Relaxed surfaces of AgGaZnTe3 (C2221)

Miller indices refer to the conventional cell with roughly a = 6.3 Å, b = 18.4 Å, c = 6.3 Å. A slab's termination, or an adsorbate's site, needn't be the most stable one. Unless it was free, the lattice is the bulk crystal's, which may come from another functional.

A (110) slab with O added as an adsorbate (4 Ag, 4 Ga, 1 O, 12 Te and 4 Zn atoms), relaxed in r2SCAN with the first 18 atoms held:
25
Lattice="6.2193 0 0 0 9.672 0 0 0 27.3866" pbc="T T F"
Te 0.325 5.978 6.954
Ag 4.656 7.762 7.124
Te 2.848 9.391 8.058
Zn 5.046 4.607 8.602
Te 6.179 2.284 8.892
Ga 1.51 7.268 8.938
Ga 4.605 0.444 9.946
Te 2.937 5.237 9.965
Zn 1.495 3.137 10.877
Te 6.124 8.137 10.866
Te 3.199 1.422 11.955
Ag 4.619 6.082 12
Te 0.089 4.12 12.932
Ag 1.509 9.132 12.886
Zn 4.605 2.405 14.01
Te 3.014 7.078 14.02
Te 6.047 0.305 14.921
Ga 1.496 5.098 14.94
Te 3.146 3.342 15.985
Ga 4.408 8.16 16.032
O 0.061 5.118 16.074
Zn 1.833 1.15 16.319
Te 5.495 6.229 17.451
Ag 1.298 7.797 17.943
Te 3.287 9.482 18.026

A (110) slab with O added as an adsorbate (4 Ag, 4 Ga, 1 O, 12 Te and 4 Zn atoms), relaxed in r2SCAN with the first 18 atoms held:
25
Lattice="6.2193 0 0 0 9.672 0 0 0 27.3866" pbc="T T F"
Te 0.325 5.978 6.954
Ag 4.656 7.762 7.124
Te 2.848 9.391 8.058
Zn 5.046 4.607 8.602
Te 6.179 2.284 8.892
Ga 1.51 7.268 8.938
Ga 4.605 0.444 9.946
Te 2.937 5.237 9.965
Zn 1.495 3.137 10.877
Te 6.124 8.137 10.866
Te 3.199 1.422 11.955
Ag 4.619 6.082 12
Te 0.089 4.12 12.932
Ag 1.509 9.132 12.886
Zn 4.605 2.405 14.01
Te 3.014 7.078 14.02
Te 6.047 0.305 14.921
Ga 1.496 5.098 14.94
Te 3.265 3.452 16.002
Ga 4.612 7.936 15.962
O 0.639 0.596 16.647
Zn 2.416 1.189 16.821
Te 6.132 5.97 16.873
Ag 1.615 7.825 17.636
Te 3.834 9.169 18.154

A (110) slab with O added as an adsorbate (4 Ag, 4 Ga, 1 O, 12 Te and 4 Zn atoms), relaxed in r2SCAN with the first 18 atoms held:
25
Lattice="6.2193 0 0 0 9.672 0 0 0 27.3866" pbc="T T F"
Te 0.325 5.978 6.954
Ag 4.656 7.762 7.124
Te 2.848 9.391 8.058
Zn 5.046 4.607 8.602
Te 6.179 2.284 8.892
Ga 1.51 7.268 8.938
Ga 4.605 0.444 9.946
Te 2.937 5.237 9.965
Zn 1.495 3.137 10.877
Te 6.124 8.137 10.866
Te 3.199 1.422 11.955
Ag 4.619 6.082 12
Te 0.089 4.12 12.932
Ag 1.509 9.132 12.886
Zn 4.605 2.405 14.01
Te 3.014 7.078 14.02
Te 6.047 0.305 14.921
Ga 1.496 5.098 14.94
Ga 4.647 7.892 15.941
Te 3.078 3.269 15.976
Zn 1.972 0.925 16.226
Te 5.953 5.767 16.808
Te 3.702 9.441 17.877
Ag 1.369 7.164 18.176
O 2.733 8.383 19.127

A (110) slab with S added as an adsorbate (4 Ag, 4 Ga, 1 S, 12 Te and 4 Zn atoms), relaxed in r2SCAN with the first 18 atoms held:
25
Lattice="6.2193 0 0 0 9.672 0 0 0 27.3866" pbc="T T F"
Te 0.325 5.978 6.954
Ag 4.656 7.762 7.124
Te 2.848 9.391 8.058
Zn 5.046 4.607 8.602
Te 6.179 2.284 8.892
Ga 1.51 7.268 8.938
Ga 4.605 0.444 9.946
Te 2.937 5.237 9.965
Zn 1.495 3.137 10.877
Te 6.124 8.137 10.866
Te 3.199 1.422 11.955
Ag 4.619 6.082 12
Te 0.089 4.12 12.932
Ag 1.509 9.132 12.886
Zn 4.605 2.405 14.01
Te 3.014 7.078 14.02
Te 6.047 0.305 14.921
Ga 1.496 5.098 14.94
Te 3.095 3.265 15.998
Ga 4.633 7.907 15.961
Zn 1.609 1.223 16.548
Te 6.018 5.782 16.83
Ag 1.011 7.824 17.908
Te 4.137 8.76 18.399
S 1.937 0.238 18.573

A (110) slab with S added as an adsorbate (4 Ag, 4 Ga, 1 S, 12 Te and 4 Zn atoms), relaxed in r2SCAN with the first 18 atoms held:
25
Lattice="6.2193 0 0 0 9.672 0 0 0 27.3866" pbc="T T F"
Te 0.325 5.978 6.954
Ag 4.656 7.762 7.124
Te 2.848 9.391 8.058
Zn 5.046 4.607 8.602
Te 6.179 2.284 8.892
Ga 1.51 7.268 8.938
Ga 4.605 0.444 9.946
Te 2.937 5.237 9.965
Zn 1.495 3.137 10.877
Te 6.124 8.137 10.866
Te 3.199 1.422 11.955
Ag 4.619 6.082 12
Te 0.089 4.12 12.932
Ag 1.509 9.132 12.886
Zn 4.605 2.405 14.01
Te 3.014 7.078 14.02
Te 6.047 0.305 14.921
Ga 1.496 5.098 14.94
Te 3.329 3.481 15.985
Ga 4.604 7.922 15.984
Zn 2.39 1.285 16.947
Te 6.061 5.887 16.855
S 0.142 1.388 17.029
Ag 1.595 7.636 17.671
Te 3.697 9.095 18.158

A (110) slab with S added as an adsorbate (4 Ag, 4 Ga, 1 S, 12 Te and 4 Zn atoms), relaxed in r2SCAN with the first 18 atoms held:
25
Lattice="6.2193 0 0 0 9.672 0 0 0 27.3866" pbc="T T F"
Te 0.325 5.978 6.954
Ag 4.656 7.762 7.124
Te 2.848 9.391 8.058
Zn 5.046 4.607 8.602
Te 6.179 2.284 8.892
Ga 1.51 7.268 8.938
Ga 4.605 0.444 9.946
Te 2.937 5.237 9.965
Zn 1.495 3.137 10.877
Te 6.124 8.137 10.866
Te 3.199 1.422 11.955
Ag 4.619 6.082 12
Te 0.089 4.12 12.932
Ag 1.509 9.132 12.886
Zn 4.605 2.405 14.01
Te 3.014 7.078 14.02
Te 6.047 0.305 14.921
Ga 1.496 5.098 14.94
Ga 4.691 7.858 15.851
Te 3.118 3.29 16.021
Zn 1.919 1.016 16.298
Te 6.183 6.012 16.934
Te 3.228 8.933 17.818
Ag 0.482 8.422 18.24
S 5.032 0.38 18.924

A (110) slab with S added as an adsorbate (4 Ag, 4 Ga, 1 S, 12 Te and 4 Zn atoms), relaxed in r2SCAN with the first 18 atoms held:
25
Lattice="6.2193 0 0 0 9.672 0 0 0 27.3866" pbc="T T F"
Te 0.325 5.978 6.954
Ag 4.656 7.762 7.124
Te 2.848 9.391 8.058
Zn 5.046 4.607 8.602
Te 6.179 2.284 8.892
Ga 1.51 7.268 8.938
Ga 4.605 0.444 9.946
Te 2.937 5.237 9.965
Zn 1.495 3.137 10.877
Te 6.124 8.137 10.866
Te 3.199 1.422 11.955
Ag 4.619 6.082 12
Te 0.089 4.12 12.932
Ag 1.509 9.132 12.886
Zn 4.605 2.405 14.01
Te 3.014 7.078 14.02
Te 6.047 0.305 14.921
Ga 1.496 5.098 14.94
Ga 4.652 7.968 15.95
Te 2.963 3.2 16.073
Zn 1.194 1.386 16.825
Te 6.159 5.977 16.888
Ag 1.061 8.128 18.05
Te 3.96 9.343 18.161
S 0.049 0.585 18.706

A (110) slab (4 Ag, 4 Ga, 12 Te and 4 Zn atoms), relaxed in r2SCAN with the first 18 atoms held:
24
Lattice="6.2193 0 0 0 9.672 0 0 0 27.3866" pbc="T T F"
Te 0.325 5.978 6.954
Ag 4.656 7.762 7.124
Te 2.848 9.391 8.058
Zn 5.046 4.607 8.602
Te 6.179 2.284 8.892
Ga 1.51 7.268 8.938
Ga 4.605 0.444 9.946
Te 2.937 5.237 9.965
Zn 1.495 3.137 10.877
Te 6.124 8.137 10.866
Te 3.199 1.422 11.955
Ag 4.619 6.082 12
Te 0.089 4.12 12.932
Ag 1.509 9.132 12.886
Zn 4.605 2.405 14.01
Te 3.014 7.078 14.02
Te 6.047 0.305 14.921
Ga 1.496 5.098 14.94
Ga 4.621 7.945 15.95
Te 3.069 3.259 15.995
Zn 1.936 0.936 16.281
Te 5.958 5.823 16.831
Ag 1.542 7.454 17.769
Te 3.432 9.237 17.931
